Relaxed point defects in Cd2Cu3In3Si4S16 (P-4)

Each is one defect in a periodic cell, named by the atoms that it adds and removes. Nearby atoms may have rearranged, and its site needn't be the most stable one. Unless it was free, the lattice is the bulk crystal's, which may come from another functional.

One In vacancy (Cd8Cu12In11S64Si16, charge -2, atomic moments summing to 0.8 μB), relaxed in r2SCAN:
111
Lattice="11.3466 0 0 0 11.3466 0 0 0 19.5615" pbc="T T T"
Cd 2.839 2.834 0
Cd 8.511 2.835 -0.001
Cd 5.666 5.678 0.016
Cd 2.838 8.508 0
Cd 8.512 8.508 0
Cd 0.009 11.338 0.015
S 1.302 1.537 1.536
S 6.97 1.531 1.528
S 4.372 4.133 1.536
S 10.051 4.14 1.527
S 1.288 7.198 1.513
S 6.977 7.212 1.535
S 4.386 9.821 1.513
S 10.044 9.805 1.536
Si 0 2.84 2.614
Si 5.674 2.83 2.614
Si 5.678 8.522 2.605
Si 11.343 8.496 2.606
S 4.317 1.609 3.705
S 9.991 1.605 3.694
S 1.358 4.062 3.704
S 7.031 4.066 3.694
S 4.309 7.291 3.67
S 9.999 7.27 3.709
S 1.367 9.725 3.672
S 7.022 9.747 3.71
In 0.043 0.005 5.045
Cu 2.838 2.836 5.01
Cu 8.511 2.835 4.982
In 5.631 5.665 5.045
Cu 2.838 8.507 4.982
Cu 8.511 8.509 4.981
In 0.034 5.675 5.096
In 5.64 11.341 5.098
S 1.638 1.368 6.316
S 7.314 1.38 6.31
S 4.036 4.303 6.317
S 9.706 4.292 6.311
S 7.293 7.049 6.297
S 1.657 7.07 6.312
S 4.016 9.946 6.311
S 9.728 9.968 6.297
Si 8.529 0.003 7.4
Si 8.491 5.668 7.402
Si 2.904 0.051 7.476
Si 2.77 5.621 7.476
S 9.898 1.197 8.497
S 4.172 1.288 8.503
S 1.503 4.384 8.506
S 7.121 4.474 8.498
S 4.203 6.873 8.494
S 9.878 6.89 8.468
S 1.472 10.146 8.495
S 7.145 10.128 8.469
Cu 5.615 0.052 9.677
Cu 0.059 5.62 9.676
In 8.51 2.836 9.795
In 2.838 8.51 9.76
In 8.512 8.509 9.774
Cu 0.052 0.057 9.876
Cu 5.623 5.616 9.876
S 1.285 1.476 11.085
S 6.877 1.469 11.067
S 4.393 4.2 11.089
S 10.144 4.202 11.068
S 1.197 7.121 11.057
S 6.895 7.14 11.092
S 4.478 9.897 11.057
S 10.127 9.881 11.092
Si 0.046 2.766 12.084
Si 5.63 2.905 12.084
Si 0 8.489 12.151
Si 5.676 8.53 12.153
S 4.306 1.643 13.241
S 9.94 1.655 13.25
S 1.37 4.029 13.241
S 4.299 7.319 13.25
S 1.375 9.699 13.25
S 7.081 4.016 13.252
S 9.968 7.289 13.261
S 7.055 9.729 13.262
In 5.666 0.042 14.507
In 11.343 0.034 14.459
Cu 2.837 2.835 14.543
In 0.009 5.629 14.507
In 5.679 5.639 14.459
Cu 8.512 2.835 14.584
Cu 2.837 8.509 14.572
Cu 8.511 8.509 14.573
S 1.609 1.356 15.854
S 7.288 1.363 15.892
S 4.067 4.314 15.852
S 9.734 4.308 15.891
S 1.607 7.027 15.862
S 7.273 7.021 15.851
S 4.069 9.99 15.862
S 9.75 9.996 15.85
Si 2.844 5.671 16.941
Si 2.832 11.345 16.941
Si 8.5 5.677 16.952
Si 8.523 11.34 16.951
S 4.133 1.301 18.021
S 9.82 1.286 18.045
S 1.544 4.368 18.022
S 7.203 4.384 18.046
S 4.14 6.969 18.031
S 9.807 6.977 18.024
S 1.536 10.048 18.031
S 7.217 10.039 18.024
Cd 5.681 0.007 19.539
Cd 11.343 5.663 19.539

One interstitial S atom (Cd8Cu12In12S65Si16, charge -2), relaxed in r2SCAN:
113
Lattice="11.3466 0 0 0 11.3466 0 0 0 19.5615" pbc="T T T"
Cd 2.874 2.79 0.01
Cd 8.59 2.791 0.033
Cd 0.025 5.62 0.053
Cd 8.492 8.523 0.056
S 4.62 9.629 1.339
S 6.893 1.523 1.472
S 4.358 4.168 1.521
S 1.332 7.22 1.536
S 1.04 1.696 1.614
S 9.892 4.284 1.635
S 7.11 7.053 1.615
S 10.097 9.83 1.551
Si 5.634 2.833 2.566
Si 5.749 8.403 2.561
Si 0.028 8.508 2.599
Si 11.173 2.949 2.699
S 4.262 1.622 3.68
S 6.989 4.031 3.716
S 4.332 7.264 3.709
S 1.39 9.744 3.701
S 7.057 9.688 3.696
S 9.856 1.682 3.812
S 1.268 4.118 3.784
S 10.01 7.329 3.754
In 11.329 0.034 4.948
In 5.662 11.327 4.932
Cu 2.803 2.87 4.986
In 5.662 5.664 5.03
Cu 2.864 8.519 4.985
Cu 8.508 8.526 5.032
Cu 8.406 2.877 5.095
In 11.325 5.733 5.113
S 1.616 1.378 6.303
S 4.035 4.301 6.34
S 7.278 7.06 6.337
S 4.068 9.977 6.312
S 9.727 10 6.319
S 7.218 1.36 6.352
S 9.685 4.325 6.374
S 1.648 7.097 6.365
Si 2.839 0.006 7.383
Si 8.492 0.009 7.4
Si 2.849 5.698 7.43
Si 8.483 5.704 7.451
S 4.213 1.225 8.47
S 9.866 1.23 8.486
S 1.478 4.477 8.511
S 4.226 6.898 8.533
S 9.86 6.927 8.525
S 1.476 10.134 8.485
S 7.141 10.125 8.501
S 7.123 4.491 8.552
Cu 0.001 0.007 9.776
Cu 5.677 0.016 9.79
In 8.505 2.843 9.825
In 2.877 2.854 9.805
Cu 11.341 5.697 9.794
In 2.858 8.541 9.835
Cu 5.694 5.724 9.876
In 8.502 8.544 9.866
S 1.258 1.453 11.06
S 6.902 1.456 11.113
S 4.486 4.206 11.132
S 10.162 4.2 11.096
S 1.211 7.156 11.099
S 4.453 9.935 11.12
S 10.143 9.916 11.125
S 6.883 7.206 11.181
Si 0.043 2.811 12.166
Si 5.679 2.806 12.235
Si 0.01 8.531 12.211
Si 5.666 8.6 12.28
S 10.045 1.573 13.229
S 1.406 4.036 13.24
S 4.306 1.583 13.277
S 7.061 4.051 13.283
S 4.278 7.306 13.258
S 9.962 7.314 13.267
S 1.398 9.722 13.282
S 6.942 9.827 13.415
Cu 8.66 2.907 14.482
In 0.01 5.654 14.526
Cu 2.812 2.774 14.578
In 5.682 5.714 14.567
Cu 2.809 8.463 14.621
Cu 8.462 8.55 14.568
In 0.053 11.324 14.673
In 5.549 0.154 14.991
S 7.626 1.329 15.767
S 4.027 4.353 15.791
S 9.782 4.307 15.888
S 1.581 6.978 15.881
S 7.319 7.025 15.899
S 9.784 9.893 15.891
S 1.635 1.336 15.952
S 4 9.825 15.983
Si 2.839 5.648 16.973
Si 8.538 5.655 16.994
Si 8.654 11.322 16.997
S 4.622 1.457 17.058
Si 2.903 11.33 17.141
S 1.287 9.733 17.651
S 7.244 4.325 18.034
S 9.938 1.241 18.132
S 1.56 4.323 18.058
S 4.125 6.929 18.063
S 9.82 6.945 18.093
S 7.275 10.1 18.063
Cd 5.583 0.316 19.188
S 2.967 0.314 19.323
Cd 2.73 8.625 19.422
Cd 5.725 5.678 19.548
Cd 0.231 11.153 19.482

One interstitial S atom (Cd8Cu12In12S65Si16, charge -1, atomic moments summing to 0.7 μB), relaxed in r2SCAN:
113
Lattice="11.3466 0 0 0 11.3466 0 0 0 19.5615" pbc="T T T"
Cd 8.565 2.817 0.023
Cd 2.792 2.958 0.114
Cd 0.005 5.654 0.061
Cd 8.525 8.517 0.052
S 4.555 9.693 1.385
S 6.932 1.538 1.51
S 10.1 9.84 1.541
S 1.083 1.659 1.617
S 4.389 4.21 1.567
S 9.915 4.254 1.623
S 7.08 7.102 1.596
S 1.328 7.216 1.556
Si 5.652 2.842 2.593
Si 5.731 8.44 2.57
Si 0.02 8.518 2.609
Si 11.182 2.917 2.697
S 4.272 1.621 3.678
S 7.007 4.04 3.733
S 4.326 7.284 3.703
S 9.997 7.327 3.74
S 7.05 9.712 3.693
S 1.379 9.751 3.71
S 9.864 1.65 3.794
S 1.27 4.092 3.773
In 11.325 0.025 4.989
Cu 2.808 2.856 4.986
In 5.658 5.673 5.028
Cu 2.856 8.523 4.989
Cu 8.496 8.523 5.023
In 5.661 11.337 4.96
Cu 8.436 2.867 5.091
In 11.322 5.727 5.096
S 1.615 1.38 6.314
S 4.035 4.297 6.327
S 7.277 7.056 6.337
S 4.063 9.975 6.318
S 9.715 9.986 6.326
S 7.229 1.366 6.356
S 9.697 4.317 6.371
S 1.643 7.086 6.353
Si 2.836 0.003 7.391
Si 8.486 0.003 7.407
Si 2.843 5.686 7.42
Si 8.48 5.689 7.443
S 4.21 1.223 8.477
S 9.861 1.223 8.493
S 1.473 4.462 8.502
S 7.114 4.479 8.545
S 4.218 6.887 8.525
S 9.863 6.908 8.515
S 1.47 10.128 8.485
S 7.133 10.12 8.505
Cu 5.668 0.01 9.792
Cu 11.345 0.002 9.778
In 2.861 2.843 9.802
In 8.498 2.839 9.821
Cu 11.341 5.678 9.791
In 2.847 8.526 9.818
In 8.503 8.527 9.84
Cu 5.664 5.694 9.869
S 1.246 1.447 11.075
S 6.9 1.442 11.119
S 4.467 4.186 11.148
S 10.15 4.197 11.105
S 1.209 7.143 11.095
S 4.45 9.912 11.116
S 10.132 9.906 11.114
S 6.885 7.174 11.154
Si 0.036 2.815 12.172
Si 5.687 2.801 12.232
Si 0.002 8.522 12.191
Si 5.661 8.556 12.239
S 4.325 1.58 13.314
S 10.038 1.576 13.251
S 1.404 4.035 13.251
S 7.064 4.048 13.285
S 4.28 7.288 13.257
S 9.967 7.303 13.264
S 1.39 9.73 13.256
S 6.986 9.779 13.35
Cu 8.633 2.878 14.514
In 0.009 5.654 14.529
Cu 2.836 2.795 14.582
In 5.685 5.702 14.57
Cu 2.799 8.467 14.577
Cu 8.491 8.537 14.565
In 0.075 11.342 14.644
In 5.605 0.017 14.838
S 7.515 1.337 15.783
S 4.035 4.349 15.826
S 1.663 1.356 15.949
S 9.774 4.308 15.893
S 1.586 7 15.868
S 7.318 7.034 15.891
S 3.998 9.836 15.938
S 9.784 9.936 15.867
Si 2.83 5.668 16.972
Si 8.534 5.664 16.989
Si 8.623 11.324 16.986
Si 2.903 11.326 17.084
S 4.714 1.415 17.2
S 1.336 9.78 17.728
S 7.231 4.341 18.027
S 1.522 4.354 18.04
S 7.278 10.051 18.028
S 9.899 1.259 18.101
S 4.113 6.944 18.069
S 9.827 6.958 18.071
S 3.068 0.508 19.203
Cd 5.679 0.189 19.325
Cd 5.726 5.693 19.544
Cd 2.742 8.606 19.479
Cd 0.203 11.219 19.49

One interstitial Cu atom (Cd8Cu13In12S64Si16, charge +1), relaxed in r2SCAN:
113
Lattice="11.3466 0 0 0 11.3466 0 0 0 19.5615" pbc="T T T"
Cd 5.677 5.682 -0.001
Cd 5.668 11.336 -0.002
S 1.303 1.517 1.5
S 6.971 1.524 1.526
S 4.374 4.148 1.527
S 10.042 4.154 1.502
S 1.3 7.19 1.515
S 10.045 9.828 1.515
S 6.973 7.203 1.552
S 4.372 9.817 1.552
Si -0.001 2.834 2.528
Si 0 8.51 2.546
Si 5.672 2.836 2.576
Si 5.672 8.51 2.605
S 9.967 1.621 3.626
S 1.378 4.047 3.627
S 4.308 1.616 3.685
S 7.037 4.053 3.686
S 4.31 7.289 3.719
S 9.965 7.312 3.659
S 1.379 9.708 3.66
S 7.036 9.73 3.717
Cu 8.52 2.82 4.949
In 0.025 5.696 4.879
In 11.32 11.323 4.881
In 5.678 0.014 5.007
Cu 2.826 2.841 4.952
In 5.667 5.655 5.007
Cu 2.809 8.48 4.992
Cu 8.534 8.538 4.992
S 1.535 1.423 6.261
S 7.315 1.41 6.306
S 9.809 4.248 6.259
S 4.03 4.261 6.304
S 1.583 7.016 6.311
S 7.369 6.99 6.274
S 3.974 10.03 6.274
S 9.759 10.005 6.31
Si 2.791 0.039 7.406
Si 8.547 0.046 7.37
Cu 0.007 2.848 7.389
Si 2.799 5.627 7.365
Si 8.554 5.632 7.403
S 4.178 1.255 8.465
S 9.931 1.302 8.514
S 1.419 4.374 8.518
S 7.171 4.416 8.467
S 4.157 6.811 8.497
S 9.915 6.868 8.468
S 1.429 10.151 8.469
S 7.189 10.208 8.501
Cu 0.011 0.011 9.814
Cu 5.643 0.031 9.772
Cu 5.704 5.643 9.769
Cu 11.338 5.664 9.809
In 2.822 8.512 9.764
In 8.524 8.507 9.767
In 2.862 2.81 9.903
In 8.49 2.86 9.903
S 1.211 1.448 11.149
S 6.873 1.447 11.121
S 4.475 4.227 11.121
S 10.138 4.226 11.149
S 1.217 7.138 11.086
S 6.891 7.139 11.055
S 4.455 9.88 11.055
S 10.13 9.882 11.087
Si 5.673 2.836 12.216
Si 11.345 2.835 12.233
Si 0 8.509 12.184
Si 5.674 8.51 12.158
S 4.296 7.296 13.237
S 7.052 9.725 13.238
S 4.29 1.614 13.27
S 9.961 1.611 13.283
S 1.381 4.063 13.282
S 7.056 4.06 13.27
S 9.964 7.297 13.259
S 1.382 9.722 13.259
Cu 2.839 2.836 14.581
Cu 8.506 2.838 14.583
In 5.669 5.69 14.566
In 11.343 5.69 14.582
Cu 2.844 8.505 14.569
Cu 8.503 8.515 14.569
In 0.004 11.332 14.581
In 5.675 11.33 14.565
S 1.619 1.362 15.88
S 7.28 1.363 15.874
S 4.065 4.309 15.874
S 9.727 4.311 15.88
S 1.624 7.047 15.881
S 7.286 7.049 15.875
S 4.06 9.97 15.875
S 9.723 9.973 15.88
Si 2.845 5.676 16.968
Si 8.504 5.68 16.969
Si 2.842 11.34 16.968
Si 8.501 11.344 16.967
S 4.154 1.294 18.024
S 9.811 1.305 18.015
S 1.534 4.368 18.015
S 7.192 4.379 18.024
S 4.152 6.978 18.029
S 9.812 6.988 18.022
S 1.535 10.031 18.022
S 7.194 10.042 18.027
Cd 2.85 2.838 19.539
Cd 8.495 2.834 19.54
Cd 0.001 5.675 19.521
Cd 11.345 11.343 19.521
Cd 2.849 8.512 19.558
Cd 8.495 8.507 19.557

One interstitial Cd atom (Cd9Cu12In12S64Si16, charge +2), relaxed in r2SCAN:
113
Lattice="11.3466 0 0 0 11.3466 0 0 0 19.5615" pbc="T T T"
S 1.301 1.513 1.503
S 6.969 1.504 1.504
S 10.027 4.144 1.501
S 4.359 4.153 1.5
S 1.293 7.191 1.528
S 6.964 7.166 1.49
S 4.372 9.838 1.49
S 10.035 9.813 1.528
Si 5.664 2.83 2.508
Si 11.338 2.83 2.521
Si 5.667 8.501 2.494
Si 11.338 8.502 2.566
S 4.292 1.629 3.645
S 9.984 1.605 3.639
S 7.04 4.037 3.633
S 1.351 4.058 3.634
S 4.271 7.332 3.629
S 7.061 9.671 3.628
S 9.972 7.285 3.687
S 1.359 9.722 3.681
In 5.729 5.76 4.802
In 5.599 11.24 4.796
Cu 2.758 2.791 4.897
Cu 8.553 2.879 4.895
In 11.341 5.661 4.954
Cu 2.828 8.526 4.979
Cu 8.492 8.474 4.985
In 11.337 11.341 4.954
S 7.32 1.296 6.124
S 4.018 4.359 6.131
S 1.611 1.39 6.292
S 9.721 4.265 6.292
S 1.63 7.027 6.279
S 7.263 7.022 6.312
S 4.066 9.978 6.303
S 9.704 9.969 6.279
Si 8.534 5.668 7.345
Si 2.8 11.333 7.342
Cd 5.675 2.827 7.367
Si 2.823 5.689 7.409
Si 8.514 11.311 7.406
S 9.862 1.231 8.453
S 1.474 4.421 8.451
S 4.223 6.885 8.459
S 9.869 6.854 8.483
S 1.47 10.145 8.485
S 7.116 10.117 8.458
S 4.138 1.184 8.615
S 7.197 4.472 8.621
Cu 0.025 5.653 9.771
Cu 5.626 5.72 9.838
In 2.837 8.505 9.81
In 8.5 8.492 9.806
Cu 5.717 11.294 9.83
Cu 11.309 11.338 9.774
In 8.596 2.765 9.96
In 2.741 2.891 9.958
S 1.168 1.426 11.127
S 6.871 1.445 11.121
S 4.469 4.212 11.116
S 10.165 4.229 11.131
S 1.215 7.124 11.075
S 6.891 7.132 11.117
S 4.451 9.875 11.108
S 10.116 9.874 11.078
Si 5.668 2.829 12.236
Si 11.341 2.828 12.244
Si 5.666 8.502 12.213
Si 11.34 8.498 12.175
S 9.96 7.279 13.238
S 1.374 9.717 13.238
S 4.281 1.601 13.267
S 9.947 1.604 13.272
S 1.386 4.052 13.272
S 7.053 4.056 13.269
S 4.282 7.279 13.265
S 7.05 9.72 13.267
Cu 2.83 2.822 14.581
Cu 8.495 2.824 14.582
In 5.662 5.673 14.593
In 11.336 5.679 14.577
Cu 2.817 8.498 14.569
Cu 8.514 8.492 14.567
In 5.663 11.324 14.592
In 11.34 11.318 14.572
S 1.598 1.357 15.866
S 7.278 1.355 15.879
S 4.048 4.294 15.878
S 9.728 4.292 15.865
S 1.602 7.041 15.875
S 7.29 7.037 15.873
S 4.039 9.96 15.873
S 9.727 9.958 15.871
Si 2.826 5.671 16.961
Si 8.51 5.663 16.958
Si 2.819 11.335 16.957
Si 8.507 11.33 16.959
S 4.133 1.303 17.995
S 9.82 1.288 18.007
S 1.513 4.367 18.009
S 7.196 4.351 17.998
S 4.133 6.984 18.008
S 9.82 6.969 18.01
S 1.51 10.031 18.012
S 7.199 10.019 18.007
Cd 5.673 0.002 19.488
Cd 2.822 2.829 19.518
Cd 8.508 2.822 19.517
Cd 5.66 5.657 19.49
Cd 11.343 5.672 19.534
Cd 2.816 8.505 19.537
Cd 8.517 8.498 19.533
Cd 11.334 11.33 19.534

One interstitial Cd atom (Cd9Cu12In12S64Si16, charge +1, atomic moments summing to 0.6 μB), relaxed in r2SCAN:
113
Lattice="11.3466 0 0 0 11.3466 0 0 0 19.5615" pbc="T T T"
S 1.297 1.517 1.494
S 6.969 1.502 1.486
S 10.034 4.138 1.491
S 4.363 4.15 1.484
S 1.294 7.194 1.522
S 6.959 7.169 1.479
S 4.371 9.836 1.476
S 10.038 9.809 1.521
Si 5.667 2.828 2.5
Si 11.339 2.829 2.53
Si 5.663 8.502 2.495
Si 11.339 8.501 2.571
S 4.286 1.619 3.604
S 9.98 1.6 3.629
S 7.05 4.036 3.603
S 1.355 4.056 3.63
S 4.266 7.333 3.614
S 7.059 9.672 3.615
S 9.971 7.277 3.673
S 1.358 9.726 3.674
In 5.726 5.752 4.822
In 5.609 11.254 4.821
Cu 2.786 2.785 4.89
Cu 8.556 2.882 4.891
In 11.343 5.659 4.967
Cu 2.827 8.526 4.978
Cu 8.496 8.473 4.976
In 11.332 11.342 4.974
S 7.355 1.292 6.118
S 3.985 4.365 6.123
S 1.637 1.384 6.284
S 9.703 4.278 6.291
S 7.273 7.044 6.312
S 1.616 7.054 6.282
S 9.711 9.936 6.28
S 4.058 9.963 6.305
Cd 5.672 2.83 7.361
Si 2.8 5.695 7.401
Si 8.527 5.685 7.357
Si 2.806 11.323 7.354
Si 8.537 11.303 7.397
S 9.879 1.224 8.441
S 1.458 4.424 8.444
S 4.214 6.871 8.459
S 9.885 6.859 8.486
S 1.453 10.142 8.482
S 7.122 10.132 8.462
S 4.141 1.164 8.629
S 7.194 4.495 8.629
Cu 0.031 5.65 9.774
Cu 5.623 5.723 9.842
In 2.833 8.506 9.798
In 8.501 8.493 9.794
Cu 5.718 11.292 9.84
Cu 11.306 11.342 9.775
In 8.592 2.763 9.969
In 2.746 2.89 9.96
S 1.156 1.418 11.146
S 4.474 4.229 11.147
S 1.216 7.119 11.083
S 6.892 7.135 11.123
S 4.448 9.873 11.116
S 10.115 9.876 11.082
S 6.86 1.419 11.162
S 10.181 4.247 11.156
Si 5.664 2.824 12.238
Si 11.342 2.831 12.248
Si 5.666 8.503 12.211
Si 11.34 8.498 12.167
S 9.959 7.287 13.243
S 1.372 9.713 13.242
S 4.27 1.609 13.283
S 9.941 1.613 13.282
S 1.394 4.043 13.289
S 7.054 4.046 13.278
S 4.284 7.284 13.272
S 7.049 9.717 13.275
Cu 2.83 2.822 14.599
Cu 8.494 2.826 14.591
In 5.664 5.667 14.581
In 11.336 5.676 14.56
Cu 2.818 8.502 14.57
Cu 8.513 8.494 14.569
In 5.661 11.33 14.578
In 11.338 11.323 14.559
S 1.592 1.355 15.874
S 7.275 1.353 15.883
S 4.054 4.295 15.888
S 9.733 4.294 15.87
S 1.601 7.04 15.87
S 7.29 7.034 15.871
S 4.042 9.962 15.874
S 9.73 9.958 15.871
Si 2.825 5.672 16.956
Si 8.511 5.664 16.955
Si 2.819 11.335 16.955
Si 8.506 11.327 16.955
S 4.131 1.304 17.991
S 9.815 1.284 18.006
S 1.513 4.37 18.006
S 7.197 4.351 17.993
S 4.13 6.986 18.003
S 9.818 6.97 18.008
S 1.511 10.03 18.009
S 7.199 10.015 18.001
Cd 5.671 -0.001 19.483
Cd 2.821 2.83 19.517
Cd 8.507 2.823 19.518
Cd 5.66 5.659 19.486
Cd 11.343 5.674 19.535
Cd 2.815 8.505 19.537
Cd 8.515 8.498 19.536
Cd 11.334 11.329 19.534

One interstitial Si atom (Cd8Cu12In12S64Si17, charge +4), loosely relaxed in r2SCAN:
113
Lattice="11.3466 0 0 0 11.3466 0 0 0 19.5615" pbc="T T T"
Cd 0.029 5.7 0.034
Cd 5.738 11.313 0.026
S 7.051 1.53 1.541
S 10.14 3.961 1.451
S 4.406 4.155 1.474
S 6.969 7.269 1.484
S 9.96 9.928 1.531
S 1.258 7.318 1.568
S 4.322 9.888 1.557
S 1.425 1.243 2.003
Si 5.746 2.87 2.527
Si 5.649 8.549 2.53
Si 11.198 8.557 2.517
Si 0.051 2.819 2.646
S 1.431 4.154 3.578
S 7.096 4.15 3.614
S 4.28 7.266 3.576
S 9.851 7.314 3.614
S 7.031 9.748 3.631
S 4.386 1.711 3.689
S 10.258 1.529 3.947
Si 0.76 0.431 3.967
S 1.095 9.672 3.984
In 11.215 5.619 4.774
In 5.716 0.033 4.913
Cu 2.879 2.983 4.896
In 5.688 5.73 4.929
Cu 2.969 8.547 4.898
Cu 8.458 8.553 4.976
Cu 8.2 3.057 5.23
S 1.639 1.212 5.828
S 9.688 10.168 6.047
S 1.576 7.053 6.12
S 4.141 9.913 6.248
S 7.261 1.36 6.332
S 9.735 4.342 6.316
S 4.02 4.398 6.259
S 7.264 7.122 6.296
In 11.22 8.653 7.238
Si 2.853 11.298 7.155
Si 8.476 5.734 7.33
Si 8.507 0.016 7.423
Si 2.815 5.696 7.423
S 4.066 1.207 8.342
S 9.89 1.276 8.423
S 1.409 4.458 8.394
S 4.173 6.959 8.436
S 7.179 4.561 8.502
S 7.107 10.139 8.453
S 1.477 10.184 8.497
S 9.843 6.96 8.588
Cu 5.609 0.059 9.685
Cu 11.309 0.121 9.771
In 8.502 2.847 9.812
In 2.801 2.865 9.785
Cu 0.023 5.633 9.779
Cu 5.624 5.719 9.766
In 2.905 8.468 9.966
In 8.37 8.66 9.995
S 6.82 1.492 11.014
S 4.423 4.238 11.042
S 1.227 1.484 11.089
S 10.118 4.236 11.078
S 1.171 7.146 11.071
S 6.825 7.141 11.117
S 10.167 9.944 11.057
S 4.465 9.96 11.099
Si 5.644 2.869 12.16
Si 11.344 2.865 12.18
Si 11.332 8.544 12.194
Si 5.645 8.55 12.226
S 9.957 1.645 13.228
S 1.378 4.091 13.234
S 7.04 4.083 13.215
S 9.938 7.322 13.219
S 1.382 9.765 13.218
S 4.285 1.654 13.252
S 4.265 7.315 13.259
S 7.056 9.758 13.251
In 0.006 0.044 14.544
Cu 8.505 2.877 14.534
In 11.323 5.698 14.534
In 5.69 0.054 14.566
Cu 2.829 2.878 14.56
In 5.691 5.702 14.561
Cu 2.8 8.541 14.552
Cu 8.524 8.549 14.57
S 4.068 9.975 15.818
S 1.63 1.399 15.866
S 7.34 1.396 15.858
S 9.737 4.316 15.853
S 4.029 4.361 15.867
S 1.554 7.107 15.854
S 7.304 7.076 15.871
S 9.782 9.983 15.862
Si 2.858 0 16.895
Si 8.56 0.014 16.931
Si 8.522 5.687 16.94
Si 2.793 5.752 16.915
S 4.297 1.205 17.914
S 9.889 1.323 17.997
S 1.512 4.417 18.007
S 7.181 4.4 17.992
S 4.121 7.022 17.997
S 9.844 6.953 18.043
S 1.561 10.079 18.02
S 7.224 10.074 17.982
Cd 3.316 3.1 19.061
Cd 8.457 2.801 19.425
Cd 5.698 5.762 19.501
Cd 2.863 8.548 19.531
Cd 8.514 8.53 19.467
Cd 0.005 11.31 19.511

One interstitial Si atom (Cd8Cu12In12S64Si17, charge +3, atomic moments summing to 0.7 μB), relaxed in r2SCAN:
113
Lattice="11.3466 0 0 0 11.3466 0 0 0 19.5615" pbc="T T T"
Cd 0.032 5.706 0.048
Cd 0.009 11.312 0.009
Cd 5.733 11.31 0.021
S 10.145 3.965 1.447
S 7.049 1.535 1.518
S 4.405 4.171 1.472
S 6.975 7.261 1.482
S 4.316 9.873 1.535
S 1.262 7.315 1.584
S 9.968 9.903 1.568
S 1.401 1.229 2.028
Si 5.748 2.874 2.517
Si 5.645 8.543 2.523
Si 11.203 8.533 2.57
Si 0.051 2.833 2.665
S 1.435 4.161 3.579
S 7.099 4.156 3.586
S 4.293 7.266 3.583
S 7.016 9.739 3.625
S 4.389 1.702 3.655
S 9.88 7.279 3.669
Si 0.746 0.444 4.026
S 10.253 1.559 3.973
S 1.085 9.677 4.026
In 5.731 0.05 4.924
Cu 2.895 2.991 4.891
In 11.28 5.618 4.888
In 5.693 5.715 4.949
Cu 2.977 8.55 4.926
Cu 8.465 8.547 4.997
Cu 8.187 3.075 5.225
S 1.664 1.237 5.849
S 9.529 10.388 5.895
S 1.727 6.954 6.099
S 4.129 4.288 6.295
S 9.715 4.337 6.342
S 7.274 7.102 6.314
S 4.157 9.929 6.253
S 7.121 1.492 6.391
In 11.099 8.709 7.029
Si 2.885 11.316 7.193
Si 8.435 0.109 7.361
Si 2.885 5.633 7.379
Si 8.446 5.701 7.4
S 4.117 1.259 8.336
S 9.857 1.294 8.415
S 1.451 4.444 8.393
S 4.2 6.928 8.425
S 7.119 10.162 8.434
S 7.106 4.491 8.496
S 1.506 10.229 8.465
S 9.782 6.877 8.639
Cu 5.611 0.055 9.681
Cu 11.296 0.108 9.725
In 2.811 2.851 9.793
In 8.491 2.856 9.821
Cu 0.045 5.622 9.773
Cu 5.628 5.712 9.776
In 2.885 8.503 9.846
In 8.387 8.63 9.922
S 6.826 1.476 11.034
S 1.193 7.161 11.037
S 10.156 9.944 11.031
S 1.211 1.474 11.079
S 4.422 4.236 11.069
S 10.127 4.23 11.089
S 6.829 7.156 11.111
S 4.454 9.946 11.071
Si 11.339 8.55 12.148
Si 0.001 2.856 12.177
Si 5.648 2.86 12.161
Si 5.637 8.554 12.203
S 9.958 1.644 13.238
S 1.383 4.083 13.233
S 7.038 4.072 13.231
S 9.949 7.335 13.202
S 1.38 9.766 13.202
S 4.29 1.651 13.269
S 4.262 7.323 13.257
S 7.047 9.754 13.251
In 0.01 0.034 14.53
Cu 8.51 2.874 14.549
In 5.688 5.713 14.547
In 11.327 5.707 14.508
Cu 2.795 8.546 14.543
In 5.692 0.043 14.572
Cu 2.825 2.873 14.565
Cu 8.524 8.547 14.559
S 4.055 9.977 15.832
S 1.619 1.397 15.871
S 7.343 1.389 15.874
S 9.752 4.324 15.851
S 4.034 4.361 15.863
S 1.559 7.1 15.852
S 7.311 7.073 15.87
S 9.781 9.982 15.858
Si 2.842 0.002 16.907
Si 8.565 0.005 16.941
Si 2.798 5.743 16.914
Si 8.534 5.689 16.938
S 4.272 1.213 17.933
S 9.898 1.301 18.015
S 1.511 4.417 18.014
S 7.196 4.399 17.989
S 4.119 7.015 18.001
S 9.853 6.957 18.045
S 1.541 10.086 18.034
S 7.234 10.063 17.995
Cd 3.28 3.086 19.113
Cd 8.475 2.805 19.425
Cd 5.709 5.757 19.495
Cd 2.845 8.538 19.526
Cd 8.526 8.524 19.487
